Relaxed surfaces of GaAlO3 (P2/c)

Miller indices refer to the conventional cell with roughly a = 7.1 Å, b = 4.9 Å, c = 5.2 Å, beta = 95.6°. A slab's termination, or an adsorbate's site, needn't be the most stable one. Unless it was free, the lattice is the bulk crystal's, which may come from another functional.

A (10-1) slab (12 Al, 12 Ga and 36 O atoms), relaxed in r2SCAN:
60
Lattice="4.8599 0 0 0 8.4698 0 0 0 26.6888" pbc="T T F"
Ga 3.652 0.759 7.682
Al 1.193 4.931 7.733
O 2.732 7.724 7.728
O 0.552 0.758 7.822
O 2.882 4.843 7.848
O 0.423 6.445 7.776
O 2.805 2.288 7.889
O 0.316 3.492 7.922
Ga 3.632 6.362 8.653
Al 1.219 2.16 8.767
Al 3.644 3.536 9.025
Ga 1.209 7.817 9.012
O 1.988 0.875 10.043
O 4.582 2.137 10.047
O 2.005 3.402 10.037
O 4.376 5.026 10.005
O 2.121 6.396 10.003
O 4.359 7.768 10.01
Al 3.639 0.765 10.921
Ga 1.217 4.945 10.888
Al 1.209 2.118 11.381
Ga 3.649 6.434 11.411
O 0.26 0.746 12.247
O 2.866 1.977 12.231
O 0.51 3.623 12.232
O 2.703 4.999 12.245
O 0.5 6.335 12.26
O 2.881 7.975 12.258
Ga 3.643 3.537 13.015
Al 1.215 7.839 13.09
Al 3.645 0.727 13.599
Ga 1.217 5.028 13.673
O 1.979 0.591 14.431
O 4.36 2.23 14.429
O 2.157 3.567 14.444
O 4.6 7.819 14.442
O 4.35 4.943 14.457
O 1.994 6.588 14.458
Ga 1.211 2.132 15.277
Al 3.651 6.448 15.308
Ga 3.643 3.621 15.801
Al 1.221 7.8 15.768
O 0.278 6.429 16.642
O 2.872 7.691 16.646
O 0.501 0.798 16.678
O 2.739 2.169 16.686
O 0.484 3.54 16.684
O 2.855 5.164 16.652
Ga 3.651 0.748 17.677
Al 1.216 5.03 17.664
Al 3.641 6.406 17.922
Ga 1.227 2.204 18.036
O 1.978 3.723 18.84
O 4.544 5.073 18.766
O 2.055 6.278 18.8
O 4.437 2.121 18.913
O 4.308 7.808 18.867
O 2.128 0.841 18.961
Al 3.667 3.635 18.956
Ga 1.207 7.807 19.007

A (100) slab (16 Al, 16 Ga and 48 O atoms), relaxed in r2SCAN:
80
Lattice="5.218 0 0 0 9.7197 0 0 0 28.2522" pbc="T T F"
O 3.929 2.615 6.889
O 1.32 7.104 6.889
Ga 3.25 1.185 7.798
Ga 4.997 3.742 7.836
Ga 2.388 5.978 7.836
Ga 0.641 8.535 7.798
O 1.641 4.281 8.051
O 4.251 5.439 8.051
O 4.895 0.374 8.194
O 2.286 9.346 8.194
O 2.916 1.987 9.503
O 0.219 2.842 9.514
O 2.828 6.878 9.514
O 0.307 7.733 9.503
Al 1.997 3.597 9.766
Al 4.606 6.122 9.766
Al 4.843 1.143 9.918
Al 2.234 8.577 9.918
O 3.472 4.592 10.499
O 0.863 5.127 10.499
O 1.066 0.248 10.614
O 3.675 9.471 10.614
Al 4.969 3.674 11.226
Al 2.36 6.046 11.226
Al 2.497 1.263 11.275
Al 5.106 8.457 11.275
O 4.267 1.988 11.608
O 1.626 2.879 11.557
O 4.235 6.841 11.557
O 1.658 7.732 11.608
O 5.096 4.361 12.949
O 2.487 5.359 12.949
O 2.555 0.515 12.992
O 5.164 9.205 12.992
Ga 1.755 3.632 13.313
Ga 4.364 6.088 13.313
Ga 4.411 1.198 13.357
Ga 1.802 8.522 13.357
O 0.627 2.158 14.127
O 3.216 2.702 14.125
O 0.607 7.018 14.125
O 3.236 7.562 14.127
Ga 2.089 1.228 14.939
Ga 4.651 3.662 14.895
Ga 2.042 6.057 14.895
Ga 4.698 8.492 14.939
O 3.965 0.499 15.303
O 1.288 4.345 15.26
O 3.897 5.374 15.26
O 1.356 9.22 15.303
O 4.794 2.872 16.645
O 2.185 6.848 16.645
O 2.217 1.981 16.695
O 4.826 7.739 16.695
Al 4.092 1.186 17.026
Al 1.346 3.597 16.977
Al 3.955 6.122 16.977
Al 1.483 8.534 17.026
O 2.777 4.612 17.638
O 0.168 5.108 17.638
O 0.371 0.268 17.753
O 2.98 9.452 17.753
Al 4.218 3.717 18.334
Al 1.609 6.003 18.334
Al 1.846 1.263 18.487
Al 4.455 8.457 18.487
O 3.624 2.018 18.738
O 0.928 2.873 18.749
O 3.537 6.847 18.749
O 1.015 7.701 18.738
O 4.166 4.486 20.058
O 1.557 5.234 20.058
O 2.202 0.579 20.201
O 4.811 9.14 20.201
Ga 4.064 1.118 20.416
Ga 1.455 8.601 20.416
Ga 0.593 3.675 20.455
Ga 3.202 6.045 20.455
O 5.133 2.245 21.363
O 2.524 7.475 21.363

A (21-1) slab (16 Al, 16 Ga and 48 O atoms), relaxed in r2SCAN:
80
Lattice="7.1307 0 0 0.0032 9.765 0 0 0 24.2692" pbc="T T F"
O 0.015 4.986 6.983
O 3.513 7.126 6.993
O 5.478 2.794 7.447
O 2.097 9.485 7.452
O 2.669 4.415 7.75
O 6.25 7.761 7.651
Al 0.954 3.914 7.915
Ga 4.461 8.345 7.863
Ga 0.776 8.485 8.123
Al 4.281 3.778 8.153
Al 6.53 6.025 8.201
O 1.001 2.125 8.312
Al 2.947 6.171 8.324
O 4.634 0.378 8.4
Ga 6.25 1.498 8.406
Ga 2.714 1.072 8.463
O 4.839 5.383 8.746
O 1.245 6.785 8.747
O 3.631 2.62 9.461
O 0.258 4.621 9.515
O 3.744 7.576 9.582
O 0.073 9.529 9.577
O 2.658 0.375 10.312
O 6.189 1.974 10.291
O 2.737 5.412 10.331
O 6.315 6.843 10.366
Al 0.991 6.108 10.512
Al 4.597 6.133 10.503
Ga 0.916 1.123 10.724
Ga 4.493 1.184 10.703
Ga 3.078 3.694 11.015
Ga 6.679 3.708 11.004
Al 3.129 8.461 11.066
Al 6.67 8.481 11.076
O 1.377 2.853 11.29
O 4.953 4.441 11.308
O 1.405 7.783 11.346
O 4.961 9.227 11.324
O 0.469 5.134 12.084
O 4.032 7.074 12.072
O 0.292 0.185 12.197
O 3.855 2.125 12.185
O 6.498 7.797 12.945
O 2.922 9.242 12.923
O 6.502 2.818 12.961
O 2.948 4.406 12.979
Al 4.788 8.544 13.193
Al 1.199 8.563 13.204
Ga 1.246 3.565 13.254
Ga 4.777 3.552 13.265
Ga 3.409 6.136 13.545
Ga 6.962 6.075 13.566
Al 6.859 1.126 13.766
Al 3.334 1.151 13.757
O 5.14 0.416 13.903
O 1.587 1.848 13.938
O 5.266 5.285 13.978
O 1.667 6.885 13.957
O 4.255 7.495 14.693
O 0.584 9.449 14.687
O 4.067 2.638 14.754
O 0.694 4.639 14.808
O 3.08 0.475 15.523
O 6.616 1.876 15.524
Ga 1.61 6.187 15.806
Al 1.378 1.088 15.946
Ga 5.205 5.762 15.863
O 6.821 6.882 15.869
O 3.323 5.135 15.957
Al 4.926 1.235 16.068
Al 0.044 3.481 16.116
Ga 3.551 8.539 16.147
Al 3.371 3.345 16.354
Ga 6.997 8.679 16.406
O 1.655 2.844 16.52
O 5.208 9.263 16.618
O 5.977 4.465 16.822
O 2.231 7.539 16.818
O 0.811 0.133 17.276
O 4.309 2.273 17.286

A (001) slab (16 Al, 16 Ga and 48 O atoms), relaxed in r2SCAN:
80
Lattice="7.1891 0 0 0 9.7197 0 0 0 24.3283" pbc="T T F"
O 0.364 7.525 6.75
O 4.545 9.395 7.133
Ga 6.346 8.664 7.406
O 6.753 0.786 7.616
O 6.109 5.188 7.589
O 3.208 6.788 7.656
O 2.972 1.98 7.75
Ga 1.322 6.408 7.85
Al 4.796 1.19 8.087
Ga 1.339 1.115 8.169
Al 4.782 6.081 8.245
O 1.614 4.44 8.266
Al 3.572 8.461 8.395
Ga 6.889 3.862 8.547
O 1.939 9.18 8.603
O 5.13 2.882 8.696
Al 3.219 3.511 8.656
O 5.318 7.694 8.795
O 0.647 2.299 9.52
O 0.733 6.91 9.536
O 4.328 0.285 9.626
O 4.108 5.035 9.566
O 3.317 7.728 10.294
O 3.19 2.85 10.388
O 6.696 4.361 10.403
Ga 1.461 8.487 10.374
O 6.811 9.236 10.419
Al 5.142 8.509 10.567
Al 4.996 3.63 10.694
Ga 1.468 3.587 10.85
Ga 0.023 6.091 11.039
Al 3.653 1.134 11.134
Ga 7.179 1.191 11.078
Al 3.622 6.106 11.097
O 1.94 0.481 11.288
O 1.952 5.307 11.306
O 5.435 1.989 11.401
O 5.462 6.815 11.369
O 0.962 7.499 12.084
O 0.784 2.639 12.244
O 4.432 4.588 12.161
O 4.503 9.448 12.167
O 3.501 6.849 12.927
O 6.983 0.447 13.023
O 3.473 1.955 12.959
O 6.995 5.341 13.04
Al 5.314 1.246 13.231
Al 5.282 5.994 13.194
Ga 1.723 1.231 13.29
Ga 1.756 6.051 13.251
Ga 0.278 8.446 13.478
Al 3.939 8.49 13.634
Al 3.794 3.649 13.761
O 2.124 4.376 13.909
O 5.745 7.71 13.941
O 2.239 9.221 13.925
O 5.618 2.868 14.034
Ga 0.285 3.627 13.954
O 4.607 5.145 14.703
O 4.827 0.175 14.762
O 1.013 2.05 14.792
O 1.099 7.159 14.808
O 3.617 2.834 15.533
O 3.805 7.742 15.632
O 6.996 4.32 15.725
Al 5.717 8.371 15.672
Ga 2.046 8.721 15.781
Al 5.363 3.601 15.933
Al 4.153 1.221 16.084
O 0.132 9.3 16.063
Ga 0.407 5.975 16.159
Al 4.139 6.049 16.241
Ga 0.424 1.548 16.478
O 5.963 6.84 16.578
O 2.826 0.328 16.739
O 5.727 1.928 16.672
O 2.183 5.646 16.712
Ga 2.589 3.804 16.922
O 4.39 4.536 17.196
O 1.382 2.665 17.579
